Relaxed point defects in BiNb3O16K12 (R3m)

Each is one defect in a periodic cell, named by the atoms that it adds and removes. Nearby atoms may have rearranged, and its site needn't be the most stable one. Unless it was free, the lattice is the bulk crystal's, which may come from another functional.

One O vacancy (Bi2K24Nb6O31), relaxed in r2SCAN:
63
Lattice="7.1811 4.146 -5.9518 -7.1811 4.146 -5.9518 0 8.292 5.9518" pbc="T T T"
Bi -0.053 8.323 -9.62
O -1.533 7.37 -8.413
O 0.032 10.081 -8.413
K -3.46 6.245 -6.663
K -1.81 9.337 -6.705
K 0.043 12.312 -6.663
K -0.026 6.227 -6.613
K 1.776 9.347 -6.613
K 3.818 6.088 -6.349
O -5.64 5.023 -5.594
O 0.011 14.811 -5.594
O 5.855 4.912 -5.211
O 1.646 5.719 -4.774
O 3.051 8.153 -4.774
O -1.597 5.712 -4.733
O -2.983 8.147 -4.739
O -1.366 10.947 -4.739
O 1.435 10.965 -4.733
O 0.04 8.269 -4.615
K -3.643 4.364 -3.845
K 1.581 13.411 -3.845
K 0.009 3.995 -3.656
K 3.556 4.128 -3.681
K -5.283 7.307 -3.668
Nb -1.737 7.262 -3.673
Nb 1.803 7.251 -3.7
K 5.384 7.294 -3.681
Nb 0.023 10.311 -3.673
K -3.669 10.41 -3.684
K 3.725 10.433 -3.656
K -1.789 13.36 -3.668
O -2.984 6.535 -2.464
O 3.054 6.529 -2.505
O 0.03 11.754 -2.464
O 0.043 6.657 -2.378
O -1.36 9.077 -2.383
O 1.437 9.072 -2.378
O 1.478 2.73 -1.874
O 5.556 9.793 -1.874
O -5.479 9.86 -1.856
O -4.097 12.253 -1.856
O -1.313 2.614 -1.753
O 4.261 12.269 -1.753
K -1.65 5.064 -0.773
K 1.797 5.1 -0.763
Bi 0.047 8.265 -0.798
K 3.663 8.332 -0.763
K 1.971 11.335 -0.773
Nb -5.414 11.418 -0.781
Nb 0.18 2.02 -0.726
K -3.567 8.405 -0.74
K -1.881 11.325 -0.74
Nb 5.522 11.272 -0.726
O -1.463 7.396 0.339
O 1.552 7.396 0.346
O 0.044 10.007 0.339
O 0.106 3.457 0.489
O 4.241 10.617 0.489
O -4.228 10.733 0.548
K 0.044 6.238 2.185
K 1.801 9.281 2.185
K -1.66 9.25 2.279
O 0.047 8.265 4.279
